Relaxed structures from a DFT study of an O vacancy holding one H in amorphous Ga2O3

They can include metastable forms and reference structures, such as a clean host or a free molecule. Learned potentials proposed many of the starting structures, and made any amorphous part.

A periodic cell (Ga72HO107, charge +1), relaxed in HSE06:
180
Lattice="12.9124 0 0 0 12.9124 0 0 0 12.9124" pbc="T T T"
Ga 10.216 6.53 0.048
O 4.584 3.143 0.213
O 4.129 6.947 0.15
Ga 0.279 3.291 0.665
Ga 7.934 1.991 0.831
O 11.33 3.407 0.911
O 0.384 8.895 0.943
O 0.914 1.62 0.959
O 7.429 10.24 0.981
Ga 8.247 11.881 0.985
O 7.073 0.397 1.147
O 9.215 5.155 1.083
Ga 7.406 5.112 1.333
Ga 0.894 10.587 1.323
O 11.449 6.248 1.436
Ga 0.397 6.301 1.422
O 2.697 10.983 1.469
Ga 11.015 0.212 1.611
O 0.108 12.232 1.639
O 6.952 3.341 1.704
Ga 4.082 9.793 1.692
O 9.966 11.583 1.744
Ga 3.699 12.57 1.738
O 9.441 1.403 1.789
O 1.05 4.561 1.75
O 4.466 5.074 1.801
Ga 5.069 3.22 2.016
Ga 4.719 7.026 2.06
Ga 10.633 4.599 2.243
O 5.569 8.788 2.171
O 4.836 1.288 2.281
O 3.129 8.251 2.308
O 6.783 6.472 2.36
O 5.073 11.481 2.431
Ga 0.763 0.822 2.741
Ga 6.355 0.147 2.877
Ga 6.844 9.942 2.901
O 2.577 0.324 3.028
O 11.78 0.981 3.086
O 0.506 7.036 3.149
O 7.723 11.668 3.161
O 0.935 10.091 3.336
Ga 1.683 8.429 3.354
Ga 9.481 10.935 3.437
O 9.542 3.618 3.474
Ga 0.765 4.198 3.547
Ga 9.1 1.852 3.56
O 8.608 9.322 3.63
O 11.956 4.828 3.65
O 1.208 2.462 3.767
O 4.282 3.263 3.754
O 7.324 1.498 3.879
Ga 3.815 1.43 3.976
O 9.774 6.296 3.971
O 4.655 6.572 3.962
Ga 11.728 6.719 4.05
Ga 6.488 6.443 4.157
Ga 3.867 4.951 4.339
O 11.123 8.485 4.375
O 2.027 5.145 4.544
O 5.337 0.244 4.59
O 10.908 11.264 4.563
Ga 9.233 7.931 4.75
O 5.992 10.112 4.741
Ga 1.437 11.225 4.681
O 0.61 12.829 4.718
Ga 9.023 4.78 4.775
O 7.171 4.853 4.771
Ga 11.617 0.217 4.863
O 9.839 0.859 4.907
O 3.2 10.744 5.087
Ga 4.886 11.503 5.162
O 7.325 7.641 5.253
O 2.123 8.059 5.258
Ga 1.23 1.746 5.504
Ga 11.707 9.831 5.466
O 2.996 1.135 5.602
Ga 6.687 1.32 5.639
Ga 1.409 6.422 5.748
O 12.302 1.819 5.776
O 12.483 6.453 5.835
O 4.697 4.987 6.033
Ga 6.479 8.995 6.145
O 0.503 10.333 6.053
O 7.827 2.776 6.235
Ga 6.287 3.994 6.248
Ga 3.196 9.243 6.175
O 9.897 4.513 6.381
O 5.341 2.336 6.483
O 9.759 7.31 6.46
O 7.716 0.078 6.632
Ga 9.478 0.547 6.671
O 4.748 8.551 6.839
O 1.827 2.924 6.858
O 11.034 12.504 6.947
Ga 11.182 5.704 6.975
O 5.172 11.901 6.998
Ga 3.565 2.073 7.185
O 7.601 9.999 7.217
Ga 11.816 2.524 7.338
O 2.145 5.791 7.317
O 11.525 9.32 7.288
Ga 8.716 3.665 7.577
O 12.309 4.269 7.598
O 7.22 4.904 7.616
Ga 3.933 5.363 7.636
Ga 6.899 11.662 7.607
O 10.008 2.033 7.735
O 2.726 10.338 7.739
Ga 0.385 9.696 7.861
Ga 1.231 4.269 8.007
Ga 10.298 8.131 7.962
O 3.235 0.587 8.336
O 3.827 3.676 8.376
H 2.734 9.788 8.536
Ga 4.01 11.647 8.494
Ga 11.881 12.669 8.565
O 12.581 1.508 8.689
O 4.912 6.415 8.731
O 10.747 6.396 8.674
Ga 6.755 6.187 8.817
O 6.778 8.099 8.764
Ga 4.933 8.477 8.803
O 5.148 10.288 9.116
O 0.034 11.223 9.053
Ga 7.801 9.656 9.246
O 7.601 11.626 9.28
O 9.188 3.794 9.357
Ga 1.517 7.957 9.445
O 9.541 8.894 9.373
Ga 9.88 1.833 9.667
O 1.377 3.607 9.663
O 10.553 0.037 9.829
O 1.096 6.256 9.771
O 8.115 1.378 9.855
Ga 9.714 5.482 9.918
O 3.414 8.269 10.031
Ga 2.578 0.713 10.083
Ga 4.233 3.64 10.163
O 7.993 6.17 10.181
O 6.039 3.918 10.253
O 3.261 11.893 10.27
Ga 0.087 2.498 10.405
O 3.743 1.957 10.75
O 11.139 2.574 10.822
Ga 7.269 2.745 10.797
O 0.708 8.965 10.821
Ga 12.901 10.641 10.839
Ga 7.343 12.697 10.835
O 0.978 0.949 10.997
Ga 1.497 5.128 11.132
O 8.207 9.843 11.121
O 3.397 4.874 11.301
Ga 9.853 8.98 11.281
O 11.076 10.532 11.331
O 6.073 8.235 11.54
Ga 10.417 12.235 11.519
O 6.373 1.296 11.615
O 10.409 5.226 11.577
O 6.068 11.489 11.621
Ga 4.189 8.171 11.74
Ga 4.235 11.439 11.746
Ga 7.289 6.854 11.775
O 0.432 3.772 11.867
O 11.191 7.851 11.927
O 8.718 12.435 12.122
O 8.582 2.862 12.226
Ga 10.354 3.509 12.246
Ga 6.756 9.858 12.239
O 0.858 11.39 12.233
Ga 4.695 1.554 12.285
Ga 0.064 8.078 12.277
O 8.789 7.614 12.473
O 0.947 6.474 12.589
O 4.231 9.811 12.62
Ga 0.427 0.198 12.719
O 11.433 0.349 12.694
O 6.474 5.464 12.652
O 3.843 0.021 12.826
Ga 4.526 5.097 12.819

A periodic cell (Ga72HO107, charge +1), relaxed in r2SCAN:
180
Lattice="12.9124 0 0 0 12.9124 0 0 0 12.9124" pbc="T T T"
Ga 10.255 6.533 0.033
O 4.133 6.928 0.143
O 4.613 3.144 0.185
Ga 0.278 3.304 0.703
Ga 7.918 1.991 0.844
O 11.329 3.403 0.928
O 0.363 8.863 0.935
O 0.918 1.626 0.974
O 7.447 10.238 0.976
Ga 8.246 11.898 1.005
O 7.028 0.4 1.114
O 9.233 5.14 1.071
Ga 7.421 5.109 1.339
Ga 0.865 10.572 1.334
O 11.467 6.261 1.433
Ga 0.419 6.357 1.419
O 2.671 10.965 1.48
Ga 11.011 0.193 1.615
O 6.947 3.345 1.722
Ga 4.073 9.789 1.704
O 9.98 11.552 1.727
O 0.063 12.226 1.656
Ga 3.676 12.555 1.712
O 9.412 1.37 1.792
O 1.06 4.597 1.762
O 4.468 5.067 1.789
Ga 5.058 3.221 2.014
Ga 4.71 7.017 2.062
O 4.798 1.297 2.244
O 5.562 8.776 2.171
Ga 10.635 4.597 2.26
O 3.112 8.223 2.29
O 6.796 6.477 2.358
O 5.07 11.481 2.402
Ga 0.727 0.815 2.742
Ga 6.341 0.156 2.857
Ga 6.851 9.935 2.883
O 2.551 0.288 3.016
O 11.728 1.006 3.095
O 7.737 11.681 3.12
O 0.522 7.037 3.166
O 0.895 10.064 3.306
Ga 1.71 8.427 3.402
Ga 9.488 10.919 3.43
O 9.53 3.598 3.472
Ga 9.092 1.823 3.574
Ga 0.766 4.21 3.563
O 8.608 9.308 3.627
O 1.209 2.462 3.749
O 11.948 4.826 3.667
O 4.267 3.257 3.762
O 7.305 1.501 3.876
Ga 3.795 1.413 3.953
O 9.764 6.285 3.988
O 4.648 6.563 3.969
Ga 11.734 6.726 4.046
Ga 6.487 6.447 4.155
Ga 3.854 4.945 4.36
O 11.124 8.491 4.375
O 5.324 0.244 4.542
O 2.014 5.135 4.608
O 10.905 11.25 4.567
Ga 1.482 11.25 4.584
O 6.028 10.123 4.701
O 0.581 12.826 4.652
O 7.13 4.835 4.762
Ga 8.984 4.759 4.766
Ga 9.244 7.931 4.772
Ga 11.567 0.191 4.864
O 9.781 0.817 4.945
O 3.228 10.663 4.884
Ga 4.868 11.49 5.095
O 7.345 7.62 5.272
O 2.13 8.055 5.291
Ga 1.207 1.656 5.455
Ga 11.752 9.825 5.473
O 2.982 1.03 5.57
Ga 6.663 1.272 5.648
O 12.279 1.777 5.755
Ga 1.395 6.438 5.794
O 12.474 6.473 5.835
O 0.527 10.42 5.973
O 4.648 4.971 6.066
Ga 6.49 9.008 6.111
O 7.776 2.763 6.232
Ga 6.248 3.977 6.25
Ga 3.178 9.312 6.196
O 9.852 4.498 6.379
O 5.305 2.305 6.487
O 9.808 7.326 6.497
O 7.614 0.013 6.682
Ga 9.389 0.437 6.712
O 1.856 2.832 6.774
O 4.761 8.581 6.813
Ga 11.136 5.715 6.934
O 5.042 11.945 6.914
O 11.01 12.481 6.97
Ga 3.565 1.976 7.155
O 7.583 10.009 7.212
Ga 11.697 2.511 7.271
O 11.706 9.317 7.307
O 2.053 5.747 7.413
O 12.28 4.238 7.462
Ga 8.668 3.642 7.58
O 7.181 4.896 7.625
O 2.604 10.373 7.608
O 9.934 1.99 7.719
Ga 3.899 5.335 7.681
Ga 6.688 11.586 7.699
Ga 0.638 9.899 7.805
Ga 1.185 4.084 7.862
Ga 10.466 8.153 7.973
O 3.132 0.558 8.328
O 3.736 3.633 8.389
Ga 3.81 11.568 8.392
Ga 11.887 12.719 8.567
O 12.549 1.59 8.664
O 4.881 6.429 8.728
O 10.84 6.383 8.684
Ga 6.73 6.207 8.817
O 6.772 8.124 8.811
Ga 4.953 8.585 8.756
H 1.387 6.14 9.014
O 5.218 10.428 8.953
O 0.11 11.334 9.059
Ga 7.888 9.662 9.203
O 9.217 3.803 9.338
O 7.662 11.636 9.26
Ga 1.724 8.342 9.434
O 9.613 8.892 9.351
O 1.198 3.839 9.638
Ga 9.876 1.854 9.671
O 10.562 0.063 9.838
O 8.111 1.393 9.851
Ga 9.74 5.494 9.898
O 1.294 6.531 9.897
Ga 2.544 0.658 10.095
O 3.549 8.393 10.063
Ga 4.224 3.607 10.157
O 6.022 3.922 10.244
O 8.011 6.173 10.161
O 3.201 11.83 10.258
Ga 0.056 2.55 10.401
O 3.678 1.947 10.758
O 11.126 2.593 10.849
Ga 7.245 2.738 10.802
Ga 0.02 10.724 10.833
Ga 7.343 12.686 10.808
O 0.81 9.077 10.877
O 0.935 0.98 10.975
O 8.261 9.854 11.099
Ga 1.521 5.14 11.201
O 3.399 4.872 11.285
Ga 9.9 8.99 11.261
O 11.111 10.554 11.325
Ga 10.409 12.247 11.523
O 6.332 1.272 11.564
O 10.427 5.226 11.568
O 6.129 8.239 11.576
O 6.064 11.463 11.58
Ga 4.226 11.417 11.716
Ga 7.338 6.851 11.772
Ga 4.261 8.18 11.771
O 0.479 3.759 11.899
O 11.239 7.83 11.852
O 8.706 12.445 12.124
O 8.554 2.866 12.234
Ga 0.093 8.106 12.236
Ga 6.81 9.868 12.224
Ga 4.673 1.537 12.278
Ga 10.324 3.518 12.274
O 0.874 11.436 12.259
O 8.835 7.625 12.473
O 6.506 5.456 12.64
O 0.957 6.477 12.554
O 4.235 9.815 12.642
Ga 0.409 0.234 12.72
O 11.417 0.377 12.696
O 3.813 0.001 12.797
Ga 4.56 5.088 12.8

A periodic cell (Ga72HO107, charge +1), relaxed in HSE06:
180
Lattice="12.9124 0 0 0 12.9124 0 0 0 12.9124" pbc="T T T"
Ga 10.249 6.537 0.027
O 4.141 6.929 0.135
O 4.635 3.139 0.176
Ga 0.263 3.308 0.695
Ga 7.938 2.007 0.878
O 11.318 3.424 0.915
O 0.368 8.882 0.931
O 0.885 1.63 0.968
O 7.458 10.239 0.98
Ga 8.251 11.898 1.01
O 7.059 0.413 1.124
O 9.224 5.159 1.078
Ga 7.413 5.123 1.333
Ga 0.875 10.58 1.338
Ga 0.404 6.34 1.417
O 11.458 6.264 1.423
O 2.676 10.974 1.507
Ga 11.016 0.189 1.618
O 6.954 3.36 1.73
Ga 4.07 9.787 1.698
O 9.978 11.56 1.741
O 0.073 12.229 1.65
Ga 3.69 12.56 1.716
O 9.43 1.382 1.812
O 1.043 4.59 1.762
O 4.479 5.066 1.769
Ga 5.065 3.226 2.005
Ga 4.715 7.015 2.055
O 4.83 1.304 2.247
O 5.56 8.784 2.169
Ga 10.626 4.608 2.254
O 3.12 8.222 2.296
O 6.784 6.478 2.361
O 5.079 11.49 2.4
Ga 0.732 0.819 2.736
Ga 6.351 0.16 2.859
Ga 6.847 9.942 2.882
O 2.566 0.35 2.98
O 11.737 0.986 3.098
O 7.738 11.678 3.121
O 0.515 7.039 3.154
O 0.905 10.054 3.308
Ga 1.711 8.417 3.393
Ga 9.486 10.917 3.435
O 9.534 3.605 3.478
Ga 9.105 1.828 3.591
Ga 0.757 4.216 3.563
O 8.605 9.315 3.638
O 4.252 3.266 3.741
O 11.943 4.841 3.653
O 1.173 2.469 3.759
Ga 3.812 1.424 3.945
O 7.322 1.489 3.89
O 9.764 6.293 3.988
O 4.646 6.545 3.959
Ga 11.733 6.734 4.049
Ga 6.481 6.445 4.157
Ga 3.845 4.94 4.366
O 11.121 8.492 4.386
O 5.329 0.248 4.541
O 2.006 5.14 4.606
Ga 1.47 11.228 4.597
O 10.897 11.248 4.58
O 0.6 12.816 4.634
O 6.02 10.133 4.697
O 7.135 4.846 4.774
Ga 8.986 4.771 4.762
Ga 9.24 7.931 4.771
Ga 11.579 0.182 4.857
O 3.223 10.675 4.898
O 9.799 0.824 4.955
Ga 4.864 11.499 5.096
O 7.334 7.628 5.263
O 2.128 8.054 5.29
Ga 1.215 1.653 5.449
Ga 11.739 9.824 5.488
O 2.99 1.05 5.557
Ga 6.666 1.272 5.654
O 12.296 1.729 5.783
Ga 1.393 6.44 5.798
O 12.473 6.466 5.833
O 0.514 10.412 5.979
O 4.644 4.959 6.064
Ga 6.483 9.018 6.098
O 7.769 2.763 6.243
Ga 3.175 9.314 6.196
Ga 6.25 3.977 6.253
O 9.842 4.508 6.375
O 5.305 2.307 6.481
O 9.806 7.331 6.491
O 7.619 0.017 6.688
Ga 9.394 0.435 6.713
O 1.852 2.817 6.787
O 4.76 8.595 6.81
Ga 11.138 5.706 6.93
O 5.046 11.948 6.912
O 10.994 12.465 6.991
Ga 3.566 1.972 7.153
O 7.568 10.008 7.211
Ga 11.701 2.493 7.276
O 11.707 9.307 7.312
O 12.28 4.222 7.437
O 2.052 5.737 7.409
Ga 8.669 3.648 7.575
O 7.177 4.896 7.627
O 2.601 10.375 7.606
O 9.937 1.987 7.718
Ga 3.899 5.325 7.679
Ga 6.686 11.587 7.696
Ga 0.635 9.899 7.812
Ga 1.179 4.078 7.859
Ga 10.466 8.146 7.968
O 3.138 0.558 8.33
O 3.735 3.631 8.395
Ga 3.806 11.572 8.387
Ga 11.876 12.712 8.576
O 12.534 1.583 8.677
O 4.885 6.429 8.704
O 10.831 6.375 8.673
Ga 4.952 8.601 8.749
Ga 6.729 6.224 8.796
O 6.764 8.134 8.822
O 5.21 10.437 8.941
H 1.427 6.137 9.014
O 0.1 11.329 9.063
Ga 7.891 9.663 9.197
O 9.232 3.804 9.321
O 9.61 8.884 9.341
O 7.649 11.628 9.261
Ga 1.736 8.344 9.448
O 1.174 3.849 9.633
Ga 9.879 1.854 9.668
O 10.563 0.066 9.851
O 8.123 1.388 9.872
Ga 9.729 5.492 9.889
O 1.322 6.528 9.892
Ga 2.547 0.656 10.097
O 8.001 6.173 10.145
O 3.563 8.386 10.062
Ga 4.224 3.598 10.162
O 6.017 3.889 10.265
O 3.218 11.84 10.26
Ga 0.052 2.552 10.403
O 3.671 1.945 10.764
Ga 7.234 2.707 10.822
Ga 0.021 10.717 10.835
Ga 7.344 12.668 10.813
O 11.121 2.596 10.851
O 0.803 9.069 10.879
O 0.94 0.989 10.975
O 8.274 9.847 11.088
Ga 1.522 5.141 11.202
Ga 9.911 8.989 11.247
O 3.396 4.859 11.29
O 11.113 10.553 11.315
O 6.316 1.236 11.546
Ga 10.406 12.24 11.525
O 10.401 5.229 11.563
O 6.136 8.249 11.595
O 6.069 11.437 11.584
Ga 4.234 11.415 11.719
Ga 7.34 6.854 11.757
Ga 4.271 8.19 11.775
O 0.481 3.762 11.896
O 11.239 7.835 11.859
O 8.705 12.418 12.125
O 8.546 2.862 12.248
Ga 0.091 8.109 12.246
Ga 6.843 9.864 12.226
Ga 4.673 1.532 12.274
Ga 10.313 3.523 12.264
O 0.869 11.443 12.252
O 8.836 7.624 12.454
O 6.509 5.47 12.635
O 0.945 6.476 12.557
O 4.194 9.817 12.641
Ga 0.402 0.234 12.715
O 11.412 0.361 12.701
Ga 4.567 5.09 12.792
O 3.831 12.908 12.803
